Relaxed structures from a DFT study of Ni on Sc's site at the antiphase boundary on (111) in Al3Sc (Pm-3m); with a shift of 1/2[1-10]

They can include metastable forms, forms that only their symmetry keeps from distorting, and reference structures, such as a clean host or a free molecule. Many lattices were held, and may come from another functional. Learned potentials proposed many of the starting structures, and made any amorphous part.

A periodic cell with the fault and a point defect at one site (90 Al, 1 Ni and 29 Sc atoms), relaxed in r2SCAN:
120
Lattice="8.668 -5.0045 0 0 10.0089 0 -1.3233 -0.764 23.8089" pbc="T T T"
Sc 5.714 -3.373 1.208
Al 1.38 -0.871 1.212
Al 4.27 -0.871 1.212
Al 7.158 -0.871 1.211
Al -0.065 1.63 1.212
Sc 2.825 1.631 1.204
Al 5.715 1.632 1.217
Al 1.381 4.133 1.212
Al 4.271 4.133 1.217
Al 7.158 4.133 1.217
Sc -0.064 6.635 1.208
Al 2.825 6.634 1.211
Al 7.153 -4.207 3.587
Sc 2.821 -1.707 3.571
Al 5.71 -1.71 3.586
Al 1.381 0.797 3.576
Al 4.265 0.799 3.584
Al 7.159 0.798 3.587
Sc -0.067 3.296 3.571
Al 2.824 3.295 3.584
Sc 5.713 3.299 3.599
Al 1.375 5.8 3.586
Al 4.27 5.801 3.587
Al -0.067 8.298 3.587
Al 4.267 -2.541 5.948
Al 2.824 -0.042 5.943
Al 1.376 2.467 5.943
Al -0.067 4.966 5.948
Al 7.16 -2.529 5.952
Sc -0.072 -0.041 5.966
Sc 5.71 -0.027 5.967
Al 4.284 2.473 5.987
Al 7.152 2.467 5.981
Sc 2.832 4.958 5.967
Al 5.712 4.96 5.981
Al 1.39 7.465 5.952
Sc 5.71 -3.337 8.321
Al 1.357 -0.886 8.33
Al 4.29 -0.842 8.332
Al 7.133 -0.837 8.332
Al -0.089 1.619 8.33
Sc 2.778 1.604 8.298
Al 1.416 4.136 8.332
Sc -0.035 6.614 8.321
Al 2.841 6.595 8.332
Al 5.698 1.687 8.419
Al 4.311 4.091 8.419
Al 7.162 4.135 8.375
Ni 6.005 3.467 10.418
Sc 2.854 -1.721 10.583
Sc -0.063 3.332 10.583
Al 1.386 0.8 10.721
Al 4.306 0.874 10.743
Al 2.91 3.292 10.743
Al 7.174 -4.243 10.768
Al 5.736 -1.696 10.772
Al 7.094 0.947 10.758
Al 4.367 5.67 10.758
Al 1.399 5.816 10.772
Al -0.088 8.335 10.768
Al 4.361 -2.476 13.052
Al 0.057 0.033 13.105
Al 2.943 0.039 13.054
Al 5.842 0.015 13.094
Al 1.506 2.529 13.054
Al 7.265 2.548 13.065
Al 0.036 5.015 13.052
Al 5.84 5.018 13.065
Al 2.934 5.052 13.094
Sc 4.427 2.556 13.18
Sc 7.264 -2.501 13.256
Sc 1.466 7.542 13.256
Al 5.819 -3.314 15.532
Al 1.507 -0.791 15.527
Sc 4.393 -0.799 15.526
Al 7.284 -0.793 15.524
Al 0.068 1.701 15.527
Al 2.947 1.701 15.498
Al 5.832 1.7 15.521
Sc 1.505 4.204 15.526
Al 4.388 4.201 15.521
Sc 7.274 4.199 15.513
Al 0.04 6.696 15.532
Al 2.955 6.704 15.524
Al 7.282 -4.136 17.908
Al 2.942 -1.636 17.905
Al 5.839 -1.637 17.909
Sc 1.507 0.87 17.886
Al 4.394 0.875 17.902
Sc 7.281 0.866 17.891
Al 0.054 3.366 17.905
Al 2.955 3.368 17.902
Al 5.826 3.364 17.903
Al 1.502 5.875 17.909
Sc 4.391 5.873 17.891
Al 0.059 8.374 17.908
Al 4.394 -2.464 20.271
Sc 7.284 -2.467 20.289
Al 0.055 0.032 20.271
Al 2.951 0.033 20.27
Al 5.836 0.034 20.273
Al 1.504 2.539 20.27
Sc 4.394 2.537 20.29
Al 7.282 2.539 20.27
Al 0.064 5.038 20.271
Al 2.948 5.037 20.273
Al 5.84 5.037 20.27
Sc 1.505 7.542 20.289
Al 5.836 -3.303 22.647
Al 1.502 -0.8 22.647
Al 7.282 -0.801 22.648
Al 0.058 1.701 22.647
Al 2.948 1.702 22.649
Al 5.836 1.702 22.65
Al 4.392 4.203 22.65
Sc 7.28 4.203 22.649
Al 0.057 6.705 22.647
Al 2.947 6.707 22.648
Sc 4.392 -0.799 22.65
Sc 1.504 4.203 22.65

A periodic cell with the fault and a point defect at one site (90 Al, 1 Ni and 29 Sc atoms), relaxed in r2SCAN:
120
Lattice="8.668 -5.0045 0 0 10.0089 0 -1.3233 -0.764 23.8089" pbc="T T T"
Sc 5.732 -3.362 1.194
Al 1.406 -0.863 1.215
Al 4.291 -0.859 1.2
Al 7.177 -0.861 1.201
Al -0.045 1.649 1.215
Sc 2.848 1.644 1.191
Al 5.736 1.64 1.204
Al 1.401 4.146 1.2
Al 4.288 4.148 1.204
Al 7.176 4.143 1.221
Sc -0.046 6.645 1.194
Al 2.843 6.646 1.201
Sc 2.877 -1.71 3.543
Sc -0.043 3.347 3.543
Sc 5.703 3.292 3.545
Al 7.236 -4.224 3.63
Al 5.754 -1.715 3.578
Al 1.372 0.792 3.609
Al 4.275 0.799 3.571
Al 7.186 0.834 3.579
Al 2.829 3.303 3.571
Al 1.392 5.841 3.578
Al 4.315 5.806 3.579
Al -0.041 8.378 3.63
Al 7.247 -2.637 5.918
Al 4.293 -2.532 5.92
Al 2.754 -0.02 5.904
Sc 5.74 -0.029 5.932
Al 1.36 2.395 5.904
Al 4.294 2.479 5.936
Al 7.195 2.537 5.931
Al -0.046 4.984 5.92
Sc 2.845 4.985 5.932
Al 5.794 4.962 5.931
Al 1.34 7.595 5.918
Ni 8.265 4.772 6.506
Al 1.338 -0.836 8.234
Al -0.054 1.577 8.234
Sc 5.688 -3.36 8.305
Al 4.273 -0.857 8.264
Al 7.16 -0.894 8.271
Sc 2.852 1.646 8.311
Al 5.716 1.617 8.296
Al 1.394 4.129 8.264
Al 4.258 4.142 8.296
Sc -0.066 6.606 8.305
Al 2.805 6.648 8.271
Al 7.124 4.113 8.394
Sc 2.825 -1.686 10.547
Sc -0.047 3.29 10.547
Sc 5.708 3.296 10.596
Al 1.372 0.792 10.683
Al 7.165 0.785 10.721
Al 4.263 5.813 10.721
Al 7.165 -4.199 10.773
Al 5.727 -1.695 10.761
Al 4.28 0.8 10.771
Al 2.833 3.306 10.771
Al 1.395 5.808 10.761
Al -0.054 8.305 10.773
Al 4.361 -2.476 13.066
Al 0.049 0.028 13.124
Al 2.917 0.015 13.069
Al 5.819 0.025 13.122
Al 1.471 2.519 13.069
Al 7.252 2.518 13.076
Al 0.037 5.015 13.066
Al 2.931 5.027 13.122
Al 5.806 5.021 13.076
Sc 7.255 -2.482 13.266
Sc 4.363 2.519 13.278
Sc 1.478 7.524 13.266
Al 5.82 -3.311 15.546
Al 1.504 -0.794 15.543
Sc 4.392 -0.8 15.539
Al 7.282 -0.794 15.541
Al 0.064 1.699 15.543
Al 2.929 1.691 15.549
Al 5.844 1.698 15.546
Sc 1.503 4.203 15.539
Al 4.393 4.212 15.546
Sc 7.279 4.203 15.543
Al 0.043 6.696 15.546
Al 2.954 6.704 15.541
Al 7.286 -4.131 17.918
Al 2.944 -1.637 17.914
Al 5.844 -1.632 17.917
Sc 1.506 0.87 17.906
Al 4.397 0.873 17.92
Sc 7.288 0.871 17.903
Al 0.055 3.368 17.914
Al 2.955 3.372 17.92
Al 5.83 3.366 17.915
Al 1.509 5.877 17.917
Sc 4.398 5.876 17.903
Al 0.066 8.376 17.918
Al 4.403 -2.459 20.274
Sc 7.293 -2.461 20.289
Al 0.066 0.038 20.282
Al 2.962 0.04 20.275
Al 5.845 0.038 20.277
Al 1.515 2.545 20.275
Sc 4.403 2.542 20.292
Al 7.293 2.544 20.28
Al 0.072 5.043 20.274
Al 2.956 5.043 20.277
Al 5.85 5.044 20.28
Sc 1.515 7.547 20.289
Al 5.852 -3.293 22.644
Al 1.517 -0.795 22.644
Sc 4.406 -0.793 22.647
Al 7.295 -0.792 22.641
Al 0.071 1.711 22.644
Al 2.962 1.71 22.64
Al 5.85 1.71 22.644
Sc 1.517 4.212 22.647
Al 4.406 4.211 22.644
Al 0.074 6.715 22.644
Al 2.962 6.713 22.641
Sc 7.294 4.211 22.667

A periodic cell with the fault and a point defect at one site (90 Al, 1 Ni and 29 Sc atoms), relaxed in r2SCAN:
120
Lattice="8.668 -5.0045 0 0 10.0089 0 -1.3233 -0.764 23.8089" pbc="T T T"
Sc 5.733 -3.326 1.196
Al 1.387 -0.873 1.208
Al 4.284 -0.846 1.22
Al 7.172 -0.839 1.22
Al -0.062 1.637 1.208
Sc 2.81 1.622 1.206
Al 1.409 4.133 1.22
Sc -0.013 6.628 1.196
Al 2.86 6.63 1.22
Al 5.737 1.71 1.307
Al 4.35 4.114 1.307
Al 7.151 4.128 1.275
Al 7.135 -4.272 3.557
Sc 2.838 -1.709 3.554
Al 5.723 -1.706 3.567
Al 1.384 0.799 3.571
Al 4.268 0.811 3.579
Al 7.116 0.903 3.562
Sc -0.061 3.312 3.554
Al 2.836 3.291 3.579
Al 4.34 5.711 3.562
Al 1.384 5.81 3.567
Al -0.132 8.315 3.557
Ni 5.265 3.04 3.778
Al 7.106 2.505 5.822
Al 5.722 4.902 5.822
Al 4.274 -2.568 5.911
Al 7.167 -2.549 5.91
Sc 5.71 -0.076 5.938
Sc -0.035 -0.02 5.94
Al 2.833 -0.045 5.92
Al 1.378 2.476 5.92
Al 4.264 2.462 5.919
Al -0.087 4.986 5.911
Sc 2.789 4.983 5.938
Al 1.376 7.482 5.91
Sc 5.718 -3.379 8.291
Al 1.372 -0.874 8.291
Al 4.287 -0.869 8.289
Al 7.153 -0.867 8.287
Al -0.07 1.625 8.291
Sc 2.821 1.629 8.3
Al 5.71 1.624 8.268
Al 1.391 4.148 8.289
Al 4.262 4.133 8.268
Al 7.168 4.138 8.252
Sc -0.068 6.642 8.291
Al 2.825 6.629 8.287
Sc 5.739 3.313 10.535
Sc 2.849 -1.694 10.563
Sc -0.042 3.314 10.563
Al 1.396 0.806 10.722
Al 7.171 0.806 10.712
Al 4.283 5.807 10.712
Al 7.183 -4.191 10.765
Al 5.741 -1.693 10.766
Al 4.298 0.815 10.765
Al 2.855 3.315 10.765
Al 1.404 5.819 10.766
Al -0.038 8.317 10.765
Al 4.373 -2.479 13.07
Al 0.049 0.029 13.12
Al 2.933 0.021 13.07
Al 5.83 0.029 13.122
Al 1.485 2.53 13.07
Al 7.262 2.53 13.067
Al 0.04 5.027 13.07
Al 2.94 5.034 13.122
Al 5.822 5.024 13.067
Sc 7.266 -2.478 13.27
Sc 4.38 2.529 13.272
Sc 1.487 7.532 13.27
Al 1.511 -0.79 15.548
Sc 4.397 -0.796 15.541
Al 7.29 -0.79 15.548
Al 0.072 1.704 15.548
Al 5.85 1.703 15.549
Sc 1.51 4.206 15.541
Al 4.4 4.214 15.549
Sc 7.286 4.206 15.542
Al 2.961 6.708 15.548
Al 5.829 -3.307 15.552
Al 2.94 1.697 15.552
Al 0.05 6.702 15.552
Al 7.293 -4.129 17.924
Al 2.95 -1.633 17.919
Al 5.847 -1.629 17.923
Sc 1.514 0.874 17.91
Al 4.403 0.874 17.931
Sc 7.294 0.874 17.908
Al 0.061 3.371 17.919
Al 2.959 3.376 17.931
Al 5.839 3.371 17.927
Al 1.513 5.878 17.923
Sc 4.403 5.88 17.908
Al 0.07 8.38 17.924
Al 4.407 -2.453 20.281
Sc 7.297 -2.458 20.301
Al 0.072 0.042 20.284
Al 2.965 0.042 20.289
Al 5.848 0.041 20.29
Al 1.519 2.547 20.289
Sc 4.407 2.544 20.333
Al 7.297 2.546 20.285
Al 0.079 5.044 20.281
Al 2.959 5.044 20.29
Al 5.854 5.046 20.285
Sc 1.52 7.549 20.301
Al 5.855 -3.291 22.652
Al 1.521 -0.792 22.658
Sc 4.407 -0.787 22.666
Al 7.296 -0.793 22.655
Al 0.074 1.714 22.658
Al 2.966 1.712 22.69
Al 5.856 1.713 22.679
Sc 1.522 4.21 22.666
Al 4.411 4.215 22.679
Sc 7.3 4.215 22.65
Al 0.077 6.716 22.652
Al 2.962 6.715 22.655

A periodic cell with the fault and a point defect at one site (90 Al, 1 Ni and 29 Sc atoms), relaxed in r2SCAN:
120
Lattice="8.668 -5.0045 0 0 10.0089 0 -1.3233 -0.764 23.8089" pbc="T T T"
Sc 5.718 -3.372 1.202
Al 7.163 -0.87 1.203
Al 1.43 -0.791 1.204
Al 4.227 -0.79 1.204
Al 0.03 1.634 1.204
Ni 2.83 1.634 1.203
Al 5.628 1.633 1.204
Al 1.429 4.056 1.204
Al 4.228 4.057 1.204
Al 7.163 4.136 1.205
Sc -0.062 6.638 1.202
Al 2.829 6.639 1.203
Al 1.429 0.825 3.483
Al 4.223 0.827 3.485
Al 2.827 3.243 3.485
Al 7.175 -4.197 3.554
Sc 2.825 -1.749 3.556
Al 5.699 -1.698 3.554
Al 7.146 0.808 3.551
Sc -0.102 3.321 3.556
Sc 5.754 3.322 3.557
Al 1.379 5.784 3.554
Al 4.273 5.784 3.551
Al -0.047 8.312 3.554
Al 4.272 -2.536 5.92
Al 7.169 -2.533 5.925
Sc -0.061 -0.035 5.93
Al 2.828 -0.037 5.89
Sc 5.714 -0.035 5.931
Al 1.382 2.467 5.89
Al 4.283 2.473 5.893
Al 7.161 2.466 5.92
Al -0.06 4.968 5.92
Sc 2.827 4.966 5.931
Al 5.716 4.968 5.92
Al 1.391 7.475 5.925
Sc 5.719 -3.371 8.3
Al 1.379 -0.868 8.292
Al 4.289 -0.861 8.29
Al 7.156 -0.868 8.299
Al -0.062 1.628 8.292
Sc 2.832 1.635 8.259
Al 5.718 1.628 8.292
Al 1.399 4.144 8.29
Al 4.268 4.138 8.292
Al 7.179 4.145 8.297
Sc -0.06 6.638 8.3
Al 2.827 6.631 8.299
Sc 2.85 -1.694 10.573
Sc -0.042 3.315 10.573
Sc 5.739 3.313 10.572
Al 1.396 0.806 10.707
Al 7.172 0.806 10.721
Al 4.284 5.808 10.721
Al 7.186 -4.191 10.771
Al 5.743 -1.694 10.772
Al 4.294 0.816 10.761
Al 2.854 3.311 10.761
Al 1.404 5.82 10.772
Al -0.036 8.319 10.771
Al 4.37 -2.48 13.078
Al 0.049 0.028 13.127
Al 2.927 0.018 13.073
Al 5.828 0.027 13.128
Al 1.479 2.526 13.073
Al 7.26 2.526 13.077
Al 0.037 5.025 13.078
Al 2.937 5.034 13.128
Al 5.817 5.024 13.077
Sc 7.264 -2.481 13.279
Sc 4.372 2.524 13.274
Sc 1.484 7.532 13.279
Sc 4.394 -0.801 15.545
Sc 1.503 4.206 15.545
Sc 7.283 4.205 15.546
Al 5.826 -3.31 15.558
Al 1.507 -0.793 15.561
Al 7.285 -0.793 15.555
Al 0.066 1.702 15.561
Al 2.937 1.695 15.565
Al 5.844 1.702 15.554
Al 4.396 4.21 15.554
Al 0.046 6.7 15.558
Al 2.956 6.705 15.555
Al 7.284 -4.134 17.933
Al 2.941 -1.639 17.927
Al 5.843 -1.634 17.927
Sc 1.506 0.869 17.947
Al 4.395 0.87 17.932
Sc 7.286 0.87 17.918
Al 0.052 3.366 17.927
Al 2.952 3.371 17.932
Al 5.83 3.366 17.923
Al 1.507 5.877 17.927
Sc 4.396 5.875 17.918
Al 0.062 8.376 17.933
Al 4.398 -2.464 20.291
Sc 7.291 -2.467 20.311
Al 0.06 0.035 20.319
Al 2.955 0.036 20.315
Al 5.842 0.035 20.294
Al 1.509 2.542 20.315
Sc 4.395 2.538 20.31
Al 7.287 2.541 20.289
Al 0.065 5.04 20.291
Al 2.952 5.042 20.294
Al 5.844 5.04 20.289
Sc 1.509 7.547 20.311
Sc 4.433 -0.819 22.65
Sc 1.507 4.248 22.65
Sc 7.246 4.184 22.649
Al 5.858 -3.31 22.667
Al 7.302 -0.81 22.668
Al 1.505 -0.745 22.735
Al 0.108 1.676 22.735
Al 2.904 1.676 22.733
Al 5.822 1.695 22.667
Al 4.379 4.194 22.667
Al 0.062 6.728 22.667
Al 2.949 6.729 22.668

A periodic cell with the fault and a point defect at one site (90 Al, 1 Ni and 29 Sc atoms), relaxed in r2SCAN:
120
Lattice="8.668 -5.0045 0 0 10.0089 0 -1.3233 -0.764 23.8089" pbc="T T T"
Sc 5.716 -3.374 1.208
Al 1.382 -0.873 1.213
Al 4.273 -0.872 1.213
Al 7.16 -0.873 1.211
Al -0.062 1.627 1.213
Sc 2.827 1.629 1.205
Al 5.717 1.63 1.218
Al 1.383 4.131 1.213
Al 4.273 4.131 1.217
Al 7.16 4.131 1.218
Sc -0.062 6.633 1.21
Al 2.827 6.632 1.212
Al 7.157 -4.211 3.588
Sc 2.825 -1.709 3.573
Al 5.715 -1.712 3.585
Al 1.384 0.794 3.579
Al 4.268 0.796 3.587
Al 7.163 0.795 3.589
Sc -0.063 3.293 3.571
Al 2.828 3.291 3.585
Sc 5.717 3.296 3.6
Al 1.379 5.797 3.586
Al 4.275 5.798 3.587
Al -0.064 8.296 3.588
Al 4.272 -2.545 5.947
Al 2.828 -0.043 5.944
Al 1.383 2.461 5.944
Al -0.058 4.96 5.946
Al 7.166 -2.538 5.951
Sc -0.07 -0.049 5.97
Sc 5.718 -0.032 5.968
Al 4.287 2.471 5.988
Al 7.157 2.462 5.98
Sc 2.837 4.958 5.964
Al 5.714 4.955 5.985
Al 1.394 7.464 5.954
Sc 5.712 -3.339 8.32
Al 1.365 -0.887 8.33
Al 7.151 -0.855 8.325
Al 4.302 -0.838 8.334
Al -0.086 1.602 8.333
Sc 2.789 1.604 8.304
Al 1.424 4.132 8.325
Sc -0.03 6.611 8.318
Al 2.845 6.6 8.332
Al 5.714 1.664 8.396
Al 4.319 4.094 8.433
Al 7.147 4.125 8.41
Ni 6.188 3.075 10.448
Sc 2.868 -1.697 10.584
Sc -0.049 3.313 10.577
Al 1.398 0.803 10.723
Al 2.902 3.307 10.742
Al 4.351 5.703 10.746
Al 7.15 -4.28 10.764
Al 5.748 -1.693 10.776
Al 7.166 0.842 10.758
Al 4.355 0.908 10.752
Al 1.416 5.814 10.769
Al -0.036 8.32 10.765
Al 7.254 2.557 13.015
Al 4.368 -2.457 13.061
Al 0.058 0.032 13.098
Al 2.953 0.047 13.058
Al 5.838 0.021 13.124
Al 1.508 2.531 13.052
Al 0.04 5.02 13.051
Al 5.826 5.035 13.08
Al 2.943 5.056 13.085
Sc 7.267 -2.502 13.249
Sc 4.424 2.564 13.19
Sc 1.474 7.544 13.257
Al 5.82 -3.311 15.528
Al 1.507 -0.789 15.528
Sc 4.392 -0.793 15.539
Al 7.283 -0.797 15.527
Al 0.07 1.702 15.525
Al 2.945 1.704 15.501
Al 5.837 1.704 15.519
Sc 1.506 4.21 15.519
Al 4.389 4.203 15.528
Sc 7.276 4.199 15.507
Al 0.043 6.701 15.531
Al 2.961 6.709 15.525
Al 7.283 -4.134 17.904
Al 2.942 -1.634 17.907
Al 5.841 -1.634 17.911
Sc 1.507 0.872 17.887
Al 4.395 0.881 17.903
Sc 7.282 0.869 17.891
Al 0.056 3.368 17.903
Al 2.954 3.372 17.903
Al 5.829 3.367 17.903
Al 1.503 5.879 17.907
Sc 4.392 5.876 17.893
Al 0.059 8.377 17.907
Al 4.395 -2.464 20.273
Sc 7.285 -2.467 20.288
Al 0.056 0.032 20.271
Al 2.952 0.034 20.272
Al 5.838 0.035 20.274
Al 1.505 2.54 20.271
Sc 4.394 2.538 20.291
Al 7.283 2.54 20.27
Al 0.066 5.038 20.27
Al 2.948 5.039 20.274
Al 5.842 5.038 20.27
Sc 1.506 7.542 20.289
Al 5.837 -3.303 22.648
Al 1.503 -0.801 22.647
Al 7.283 -0.802 22.648
Al 0.06 1.7 22.647
Al 2.949 1.702 22.649
Sc 7.281 4.203 22.649
Al 0.059 6.705 22.648
Al 2.949 6.706 22.649
Sc 4.393 -0.799 22.651
Al 5.838 1.701 22.651
Sc 1.505 4.203 22.65
Al 4.394 4.203 22.65

A periodic cell with the fault and a point defect at one site (90 Al, 1 Ni and 29 Sc atoms), relaxed in r2SCAN:
120
Lattice="8.668 -5.0045 0 0 10.0089 0 -1.3233 -0.764 23.8089" pbc="T T T"
Sc 5.711 -3.375 1.208
Al 1.377 -0.873 1.206
Al 4.269 -0.871 1.208
Al 7.157 -0.872 1.205
Al -0.067 1.629 1.206
Sc 2.824 1.63 1.218
Al 5.713 1.634 1.21
Al 1.38 4.133 1.208
Al 4.272 4.13 1.21
Al 7.156 4.131 1.211
Sc -0.067 6.634 1.208
Al 2.824 6.634 1.205
Al 7.146 -4.213 3.578
Sc 2.822 -1.71 3.554
Al 5.712 -1.712 3.575
Al 1.372 0.792 3.569
Al 4.262 0.796 3.591
Al 7.159 0.8 3.58
Sc -0.07 3.299 3.554
Al 2.82 3.293 3.591
Sc 5.698 3.29 3.58
Al 1.374 5.803 3.575
Al 4.272 5.799 3.58
Al -0.076 8.295 3.578
Al 4.272 -2.52 5.945
Al 7.169 -2.535 5.937
Al 2.833 -0.051 5.906
Sc -0.081 -0.047 5.939
Sc 5.746 -0.044 5.941
Al 1.373 2.479 5.906
Al -0.046 4.959 5.945
Sc 2.835 4.998 5.941
Al 1.39 7.476 5.937
Al 7.142 2.465 5.959
Al 5.706 4.953 5.959
Al 4.199 2.424 6.058
Ni 2.371 1.369 7.774
Sc 5.735 -3.345 8.311
Al 1.414 -0.84 8.289
Al 7.162 -0.848 8.306
Al 4.228 -0.727 8.299
Al -0.02 1.644 8.289
Al 5.663 1.654 8.327
Al 1.484 4.025 8.299
Al 4.264 4.077 8.327
Al 7.205 4.159 8.305
Sc -0.029 6.639 8.311
Al 2.847 6.626 8.306
Al 1.51 0.871 10.528
Sc 2.872 -1.709 10.581
Sc -0.044 3.342 10.581
Sc 5.808 3.353 10.591
Al 4.319 0.843 10.728
Al 7.206 0.836 10.723
Al 2.89 3.319 10.728
Al 4.328 5.822 10.723
Al 7.24 -4.168 10.762
Al 5.759 -1.682 10.765
Al 1.423 5.828 10.765
Al 0.011 8.353 10.762
Al 4.379 -2.472 13.08
Al 0.076 0.044 13.085
Al 2.926 0.03 13.057
Al 5.825 0.032 13.103
Al 1.489 2.518 13.057
Al 7.274 2.526 13.081
Al 0.049 5.029 13.08
Al 2.941 5.029 13.103
Al 5.824 5.036 13.081
Sc 7.274 -2.475 13.28
Sc 4.377 2.527 13.253
Sc 1.494 7.537 13.28
Sc 4.399 -0.799 15.544
Al 7.29 -0.787 15.548
Al 5.852 1.703 15.539
Sc 1.507 4.209 15.544
Al 4.401 4.216 15.539
Sc 7.293 4.211 15.527
Al 2.964 6.706 15.548
Al 5.83 -3.307 15.554
Al 1.517 -0.786 15.55
Al 0.078 1.707 15.55
Al 2.947 1.701 15.554
Al 0.051 6.702 15.554
Al 7.284 -4.134 17.921
Al 2.942 -1.638 17.917
Al 5.839 -1.632 17.924
Sc 1.509 0.871 17.917
Al 4.396 0.872 17.92
Sc 7.285 0.87 17.909
Al 0.053 3.367 17.917
Al 2.954 3.371 17.92
Al 5.83 3.366 17.91
Al 1.506 5.873 17.924
Sc 4.396 5.873 17.909
Al 0.062 8.375 17.921
Al 4.395 -2.463 20.281
Sc 7.284 -2.469 20.296
Al 0.057 0.033 20.285
Al 2.955 0.033 20.282
Al 5.837 0.033 20.284
Al 1.506 2.542 20.282
Sc 4.394 2.537 20.297
Al 7.283 2.542 20.28
Al 0.064 5.037 20.281
Al 2.947 5.038 20.284
Al 5.843 5.037 20.28
Sc 1.504 7.542 20.296
Al 5.835 -3.304 22.649
Al 0.057 6.705 22.649
Al 1.501 -0.804 22.654
Sc 4.391 -0.801 22.652
Al 7.28 -0.803 22.65
Al 0.055 1.702 22.654
Al 2.949 1.702 22.655
Al 5.835 1.702 22.653
Sc 1.502 4.203 22.652
Al 4.392 4.202 22.653
Sc 7.279 4.202 22.652
Al 2.945 6.706 22.65

A periodic cell with the fault and a point defect at one site (90 Al, 1 Ni and 29 Sc atoms), relaxed in r2SCAN:
120
Lattice="8.668 -5.0045 0 0 10.0089 0 -1.3233 -0.764 23.8089" pbc="T T T"
Sc 5.718 -3.349 1.196
Al 1.388 -0.85 1.23
Al 4.275 -0.848 1.208
Al 7.164 -0.848 1.202
Al -0.059 1.659 1.215
Sc 2.833 1.655 1.198
Al 5.723 1.65 1.213
Al 1.388 4.157 1.202
Al 4.278 4.156 1.209
Al 7.164 4.156 1.234
Sc -0.059 6.661 1.215
Al 2.828 6.654 1.212
Sc -0.059 3.353 3.539
Al 7.205 -4.194 3.619
Sc 2.86 -1.704 3.553
Al 5.732 -1.694 3.575
Al 1.348 0.811 3.618
Al 4.249 0.807 3.58
Al 7.169 0.838 3.587
Al 2.82 3.313 3.576
Sc 5.693 3.302 3.555
Al 1.378 5.845 3.59
Al 4.303 5.811 3.579
Al -0.059 8.403 3.695
Al 7.218 -2.585 5.909
Al 4.278 -2.532 5.932
Al 2.686 -0.032 5.926
Sc 5.702 -0.029 5.939
Al 1.347 2.421 5.904
Al 4.283 2.479 5.94
Al 7.165 2.467 5.935
Al -0.059 4.968 5.921
Sc 2.849 4.979 5.938
Al 5.866 4.969 5.934
Al 1.381 7.497 5.938
Ni -0.103 9.37 6.464
Al -0.054 1.523 8.163
Sc 5.697 -3.367 8.309
Al 1.388 -0.884 8.312
Al 4.272 -0.868 8.281
Al 7.157 -0.901 8.272
Sc 2.852 1.639 8.312
Al 5.716 1.602 8.301
Al 1.399 4.112 8.266
Al 4.281 4.131 8.289
Al 7.157 4.117 8.339
Sc -0.06 6.59 8.313
Al 2.824 6.612 8.298
Sc -0.038 3.263 10.535
Sc 2.848 -1.714 10.574
Sc 5.73 3.285 10.582
Al 1.386 0.773 10.691
Al 7.176 0.768 10.726
Al 4.281 5.789 10.724
Al 7.182 -4.22 10.763
Al 5.743 -1.713 10.766
Al 4.292 0.79 10.776
Al 2.845 3.291 10.771
Al 1.406 5.785 10.77
Al -0.039 8.287 10.78
Al 4.369 -2.489 13.074
Al 0.054 0.021 13.129
Al 2.923 0.007 13.074
Al 5.823 0.016 13.129
Al 1.477 2.512 13.07
Al 7.257 2.508 13.078
Al 0.042 5.003 13.068
Al 2.937 5.02 13.127
Al 5.817 5.011 13.074
Sc 7.262 -2.49 13.268
Sc 4.37 2.513 13.278
Sc 1.482 7.514 13.275
Al 5.821 -3.315 15.549
Al 1.504 -0.798 15.548
Sc 4.392 -0.805 15.546
Al 7.283 -0.798 15.545
Al 0.066 1.694 15.547
Sc 1.503 4.2 15.544
Al 4.394 4.207 15.549
Sc 7.28 4.198 15.547
Al 2.955 6.699 15.548
Al 2.93 1.688 15.552
Al 5.843 1.693 15.55
Al 0.043 6.691 15.552
Al 7.284 -4.132 17.923
Al 2.941 -1.638 17.92
Al 5.841 -1.632 17.922
Sc 1.504 0.869 17.91
Al 4.395 0.872 17.925
Sc 7.285 0.87 17.909
Al 0.052 3.368 17.918
Al 2.952 3.371 17.924
Al 5.827 3.366 17.92
Al 1.506 5.876 17.923
Sc 4.396 5.875 17.907
Al 0.063 8.375 17.924
Al 4.397 -2.455 20.279
Sc 7.287 -2.457 20.294
Al 0.059 0.042 20.288
Al 2.955 0.043 20.281
Al 5.839 0.043 20.284
Al 1.509 2.549 20.281
Sc 4.397 2.546 20.298
Al 7.286 2.547 20.287
Al 0.065 5.047 20.281
Al 2.949 5.047 20.283
Al 5.844 5.047 20.285
Sc 1.508 7.55 20.297
Al 5.843 -3.285 22.649
Al 7.285 -0.782 22.648
Al 0.06 1.719 22.65
Al 2.953 1.717 22.647
Al 2.95 6.721 22.648
Al 1.506 -0.787 22.652
Sc 4.395 -0.784 22.653
Al 5.84 1.717 22.655
Sc 1.507 4.22 22.653
Al 4.397 4.217 22.652
Sc 7.285 4.219 22.674
Al 0.062 6.722 22.654
